Relaxed surfaces of NaReO4 (I41/a)

Miller indices refer to the conventional cell with roughly a = 5.3 Å, c = 11.7 Å. A slab's termination, or an adsorbate's site, needn't be the most stable one. Unless it was free, the lattice is the bulk crystal's, which may come from another functional.

A (213) slab (12 Na, 48 O and 12 Re atoms), relaxed in r2SCAN:
72
Lattice="6.9107 0 0 2.0688 11.7767 0 0 0 27.9304" pbc="T T F"
O 1.442 1.315 7.475
O 6.061 9.841 7.833
O 8.739 10.701 7.938
O 4.592 0.797 8.207
Na 3.752 9.364 8.364
Re 7.151 10.957 8.567
Re 1.612 1.115 9.152
O 1.729 8.27 9.415
O 4.325 11.318 9.531
O 2.623 2.412 9.74
Na 4.993 2.608 9.799
O 6.962 1.299 9.896
O 4.271 4.999 9.912
O 6.865 6.039 9.992
O 4.69 7.803 9.968
O 7.173 10.746 10.302
Na 1.865 4.603 10.423
Re 5.254 6.274 10.561
Re 1.783 8.161 11.128
O 6.502 3.774 11.541
O 2.432 6.604 11.554
Na 5.242 10.044 11.607
O 2.827 9.432 11.689
O 7.12 8.344 11.835
O 4.644 1.717 12.024
Na 6.531 0.04 12.098
O 2.047 0.679 12.128
O 5.201 6.257 12.297
O 2.493 3.487 12.385
Re 3.088 1.904 12.763
Re 6.548 3.71 13.271
O 6.509 11.123 13.445
O 7.187 2.17 13.737
O 7.54 5.014 13.84
Na 3.127 5.549 13.775
O 4.962 3.886 13.946
O 4.722 8.981 13.985
O 2.144 7.853 14.09
Na 6.557 7.318 14.155
O 2.497 10.697 14.193
O 3.174 1.744 14.485
Re 3.136 9.157 14.66
Re 6.596 10.963 15.168
O 7.191 9.38 15.545
O 4.482 6.61 15.634
O 5.568 0.411 15.802
Na 1.084 1.051 15.833
O 5.04 11.15 15.906
O 2.564 4.523 16.096
O 6.857 3.435 16.241
Na 4.442 2.823 16.324
O 7.252 6.263 16.377
O 3.181 9.093 16.389
Re 0.99 4.706 16.803
Re 4.429 6.593 17.369
Na 7.819 8.264 17.508
O 2.511 2.121 17.628
O 2.819 6.828 17.938
O 4.994 5.064 17.962
O 5.412 7.868 18.019
O 2.722 11.568 18.034
Na 4.691 10.259 18.131
O 7.06 10.455 18.19
O 5.358 1.549 18.4
O 1.044 4.597 18.515
Re 8.072 11.752 18.779
Re 2.533 1.91 19.363
Na 5.932 3.503 19.566
O 3.023 0.293 19.724
O 0.945 2.166 19.992
O 3.623 3.026 20.097
O 8.242 11.552 20.455

A (101) slab (6 Na, 24 O and 6 Re atoms), relaxed in r2SCAN:
36
Lattice="5.3473 0 0 -2.6737 6.3726 0 0 0 28.1683" pbc="T T F"
O -0.173 2.066 7.418
Na 1.331 0.165 7.779
O 3.465 4.252 7.826
O 0.713 5.133 8.327
Re 4.072 2.795 8.523
O 2.733 1.711 8.766
O -0.076 0.301 9.659
Re 1.38 5.456 9.877
O -0.507 3.127 10.047
O 2.128 4.048 10.561
O 0.097 6.019 10.903
Na 1.365 1.746 11.051
Na -1.316 4.312 12.24
O 2.565 6.35 12.424
O 3.294 1.98 12.766
O 0.617 2.833 13.151
Re 4.007 0.573 13.485
O 0.093 5.761 13.727
O 2.58 4.382 14.441
Re 1.341 3.198 14.683
O 4.73 0.938 15.017
O 2.053 1.791 15.403
O 0.109 3.794 15.744
Na -1.358 5.832 15.929
Na 3.983 2.025 17.118
O 2.577 4.125 17.265
O 0.546 6.096 17.607
O 0.507 0.644 18.122
Re 1.293 4.688 18.291
O 0.076 3.47 18.51
O 2.614 2.06 19.402
Re 1.275 0.976 19.645
O 1.961 5.011 19.842
O -0.791 5.892 20.343
Na -1.331 3.606 20.389
O 0.173 1.705 20.75

A (112) slab (8 Na, 32 O and 8 Re atoms), relaxed in r2SCAN:
48
Lattice="6.9107 0 0 0 7.5623 0 0 0 27.7" pbc="T T F"
O 1.545 0.77 7.368
O 4.677 0.354 8.192
O 6.843 6.191 8.566
O 4.238 5.158 8.749
Re 1.701 1.04 9.036
Re 5.233 6.548 9.075
O 2.719 2.443 9.242
Na 5.065 2.733 9.268
Na 1.883 4.906 9.275
O 0.134 1.439 9.686
O 2.36 7.195 9.831
O 6.493 4.319 10.596
O 5.2 6.935 10.775
O 2.518 4.253 11.46
O 4.674 2.464 11.66
O 2.081 1.479 12.018
Na 6.567 0.918 12.214
Na 3.135 6.654 12.218
Re 3.105 2.848 12.288
Re 6.561 4.721 12.28
O 0.662 6.115 12.473
O 4.99 5.074 12.92
O 0.295 3.355 13.129
O 4.449 0.596 13.716
O 3.166 3.185 13.984
O 0.409 0.426 14.571
O 2.625 6.27 14.78
O 0.042 5.228 15.227
Re 4.51 0.934 15.412
Re 1.054 6.622 15.42
Na 1.048 2.864 15.486
Na 4.48 4.69 15.482
O 5.534 2.303 15.682
O 2.942 1.317 16.04
O 5.097 7.09 16.24
O 2.415 4.409 16.925
O 1.122 7.024 17.104
O 5.255 4.148 17.869
O 0.57 2.342 18.014
Na 2.55 1.048 18.432
Na 5.732 6.437 18.425
O 4.896 1.338 18.458
Re 2.382 4.795 18.625
Re 5.914 2.741 18.664
O 3.377 6.186 18.951
O 0.772 5.153 19.134
O 2.938 3.427 19.508
O 6.07 3.011 20.332

A (001) slab (4 Na, 16 O and 4 Re atoms), relaxed in r2SCAN:
24
Lattice="5.3473 0 0 0 5.3473 0 0 0 25.4506" pbc="T T F"
O 4.185 3.22 7.384
O 1.162 4.801 7.384
Re 0 4.011 8.372
Na 2.674 1.337 8.553
O 0.803 2.778 9.316
O 4.544 5.243 9.316
O 3.431 2.78 10.314
O 1.916 5.241 10.314
Na 0 1.337 11.244
Re 2.674 4.011 11.274
O 1.449 3.273 12.251
O 3.898 4.748 12.251
O 1.449 0.6 13.2
O 3.898 2.074 13.2
Re 2.674 1.337 14.177
Na 0 4.011 14.206
O 3.431 0.106 15.137
O 1.916 2.567 15.137
O 0.803 0.105 16.134
O 4.544 2.569 16.134
Na 2.674 4.011 16.898
Re 0 1.337 17.079
O 4.185 0.546 18.067
O 1.162 2.127 18.067

A (114) slab (10 Na, 40 O and 10 Re atoms), relaxed in r2SCAN with the first 28 atoms held:
60
Lattice="7.5623 0 0 3.7811 9.521 0 0 0 28.3907" pbc="T T F"
O 4.361 1.38 11.792
O 9.015 6.027 11.878
O 6.11 7.519 11.918
O 6.982 2.646 12.005
O 4.219 5.447 12.321
O 1.31 0.574 12.408
Re 4.726 8.403 12.472
Na 8.508 8.403 12.472
Na 2.836 2.141 13.621
Re 6.617 2.141 13.621
O 6.252 0.448 13.686
O 7.124 5.096 13.772
O 4.361 7.897 14.089
O 5.234 3.024 14.175
O 2.329 4.516 14.216
O 6.982 9.164 14.302
O 8.001 2.444 14.619
O 8.873 7.092 14.705
Na 4.726 5.399 14.77
Re 8.508 5.399 14.77
Re 6.617 8.658 15.918
Na 10.398 8.658 15.918
O 6.252 6.966 15.983
O 3.343 2.093 16.069
O 8.143 4.894 16.386
O 1.452 0.021 16.472
O 6.11 1.513 16.513
O 3.201 6.16 16.599
O 7.125 8.118 7.419
O 3.483 1.593 9.137
Re 6.755 7.93 9.069
O 6.495 6.252 9.348
Na 10.463 8.289 9.263
O 5.298 8.843 9.44
O 6.251 1.114 9.614
O 3.129 5.832 9.699
O 8.154 8.433 9.993
Na 1.153 1.648 10.221
Re 4.808 1.909 10.188
O 5.084 3.609 10.188
O 2.387 3.523 11.186
Re 2.842 5.199 11.27
Na 6.482 5.138 11.437
O 3.329 8.117 11.495
O 8.014 8.944 16.895
Na 1.08 2.402 16.954
Re 4.721 2.341 17.121
O 5.175 4.017 17.205
O 2.478 3.931 18.202
Re 2.754 5.632 18.202
Na 6.409 5.892 18.17
O 10.752 8.628 18.398
O 4.433 1.708 18.692
O 8.873 6.427 18.777
O 1.067 1.288 19.043
O 6.046 8.218 18.95
Na 8.442 8.772 19.128
O 4.079 5.947 19.254
Re 4.588 9.131 19.321
O 4.219 8.943 20.972

A (123) slab (12 Na, 48 O and 12 Re atoms), relaxed in r2SCAN with the first 28 atoms held:
72
Lattice="6.9107 0 0 -2.0688 11.7767 0 0 0 28.5542" pbc="T T F"
Na 2.08 4.007 11.991
O 2.698 6.543 12.155
O 2.848 11.428 12.334
Na 5.535 2.186 12.499
O 3.097 1.76 12.856
Re 2.08 0.365 13.007
O 5.596 6.635 13.015
O 5.041 9.802 13.012
O 0.505 0.885 13.509
O -0.05 4.052 13.507
Re 3.466 10.321 13.515
O 2.449 8.927 13.666
Na 0.011 8.5 14.023
O 0.629 11.035 14.188
O 2.848 4.144 14.366
Na 3.466 6.679 14.531
O 1.028 6.252 14.888
O 5.041 2.518 15.045
Re 0.011 4.858 15.039
O 3.527 11.128 15.047
Re 3.466 3.037 15.547
O 5.347 5.377 15.542
O 4.792 8.544 15.539
O 2.449 1.643 15.699
Na 0.011 1.216 16.055
O 0.629 3.751 16.22
O 0.78 8.636 16.399
Na 1.398 11.172 16.564
O 4.169 2.481 7.395
O 0.312 2.202 8.211
Na 0.798 4.72 8.774
Re 4.311 3.154 8.948
O 5.427 4.479 8.858
O 2.464 0.659 9.037
Re 0.861 1.147 9.45
O 2.748 3.754 9.438
O 1.917 6.851 9.419
O 4.692 11.502 9.534
O 4.888 1.956 10.083
Na 2.323 11.446 10.053
O 4.941 6.923 10.331
O 3.072 9.036 10.727
Na -1.474 9.415 10.673
O 0.837 2.04 10.947
Re 2.073 7.628 10.942
O 0.25 5.322 11.038
O 0.512 8.226 11.414
Re 5.555 5.808 11.492
O -0.039 11.292 11.497
O 4.549 4.405 11.651
O -1.072 10.774 16.903
O 3.516 3.887 17.057
O 2.965 6.953 17.141
Re 4.833 9.371 17.062
O 3.227 9.857 17.516
O 4.709 1.362 17.607
Re 1.405 7.551 17.612
O 0.405 6.143 17.828
Na 4.951 5.764 17.881
O 5.447 8.256 18.223
O 0.658 1.447 18.472
Na 1.154 3.733 18.502
O 5.696 3.677 19.02
Re 4.686 2.256 19.105
O 1.561 8.328 19.135
O 0.729 11.425 19.116
O 3.083 2.743 19.517
Re 1.235 0.248 19.606
O 4.961 10.7 19.696
Na 2.68 10.459 19.78
O 5.234 1.201 20.344
O 1.377 0.921 21.159

A (111) slab (12 Na, 48 O and 12 Re atoms), relaxed in r2SCAN:
72
Lattice="7.5623 0 0 -3.7811 12.1714 0 0 0 27.9407" pbc="T T F"
O -0.753 7.706 7.447
O -2.461 9.259 8.94
O 1.413 6.511 9.023
Re -1.007 8.322 9.011
O 6.771 1.112 9.138
O -0.353 4.338 9.206
Na 2.686 8.499 9.244
O 0.374 9.281 9.501
O 2.401 4.008 9.81
Re 1.035 5.076 9.907
Na 4.912 4.992 10.141
O -1.302 6.989 10.109
Re 6.502 1.65 10.727
O 5.121 2.717 10.694
O -2.488 11.939 10.723
Na 2.647 1.879 10.935
O 3.305 6.659 11.047
O 3.302 9.757 11.071
O 0.361 2.442 11.36
O 0.693 5.442 11.578
O 6.063 0.28 11.707
O -1.472 9.529 11.743
Na 0.917 10.413 11.747
Re -2.859 10.572 11.699
O 1.468 8.175 12.549
O 5.134 5.192 12.575
Na -0.905 7.159 12.576
Re 2.875 7.166 12.648
O 3.176 0.053 12.751
O 3.328 3.059 12.89
O 4.218 8.036 13.306
O -3.228 11.081 13.316
Na 0.933 3.842 13.491
O 6.09 2.742 13.55
Re 4.736 3.82 13.556
O 2.535 5.825 13.691
O 1.247 10.67 14.25
Re 2.826 0.504 14.385
Na 6.629 0.482 14.449
O 1.473 1.581 14.391
O -0.553 5.414 14.625
O -0.437 8.46 14.635
O 4.234 1.265 15.051
O 4.386 4.27 15.19
Re 0.906 9.329 15.293
O 2.314 8.32 15.391
Na -2.876 9.336 15.365
O -1.353 11.303 15.366
O 1.499 4.044 16.233
Re -0.922 5.923 16.242
Na 2.864 6.082 16.193
O 5.253 6.966 16.198
O 3.088 11.053 16.362
O -0.361 1.882 16.581
O 0.479 6.738 16.87
O 0.476 9.836 16.893
Na 4.915 2.445 17.006
O 2.441 1.606 17.247
Re 1.061 2.674 17.214
O -1.293 4.556 17.217
O -2.48 9.506 17.832
Na -1.131 11.503 17.8
Re 2.746 11.42 18.033
O 5.161 0.316 18.131
O 3.407 7.214 18.44
Na 1.095 7.996 18.696
O -3.428 12.157 18.735
O 0.792 3.212 18.802
Re 4.788 8.173 18.93
O 2.368 9.984 18.918
O -1.32 7.236 19
O 4.534 8.789 20.494

A (103) slab (8 Na, 32 O and 8 Re atoms), relaxed in r2SCAN with the first 20 atoms held:
48
Lattice="5.3473 0 0 -2.6737 9.8893 0 0 0 28.1133" pbc="T T F"
O 2.573 1.597 11.67
O -0.617 6.039 12.033
Re -1.337 7.613 12.102
O 0.1 0.429 12.513
O -0.1 8.769 12.473
Re 1.337 1.584 12.884
O 0.617 3.158 12.953
O 2.774 7.6 13.315
O 3.29 3.707 13.714
Na 1.337 5.444 13.666
O 2.057 1.153 14.399
Na 1.337 9.305 14.448
O -0.1 7.149 14.798
O 4.731 1.702 15.16
Re 4.011 3.276 15.23
O -0.1 4.431 15.601
O 2.774 5.981 15.64
Re -1.337 7.136 16.012
O -2.057 8.711 16.081
O 2.774 3.263 16.443
O 0.058 2.702 7.328
Na 3.762 4.292 7.737
O 1.513 0.507 8.278
O 2.229 5.899 8.293
Re 0.933 2.061 8.68
O 2.303 3.078 9.029
O -0.147 4.886 9.394
Re 1.217 5.933 9.688
O 0.649 7.544 9.893
O -0.136 1.918 10.047
O -2.073 8.042 10.609
Na 1.35 9.701 10.723
O 2.082 5.372 11.085
Na 3.948 3.745 11.319
Na 1.4 1.115 16.794
O 0.591 9.377 17.029
Na 1.323 5.048 17.391
O -0.601 6.707 17.504
O 0.136 2.942 18.066
O 2.025 7.206 18.22
Re 1.457 8.817 18.425
O -2.527 9.864 18.72
O 3.044 1.782 19.084
Re 4.414 2.799 19.434
O 3.835 4.353 19.836
O 0.445 8.85 19.82
Na 1.585 0.568 20.376
O -0.058 2.158 20.785
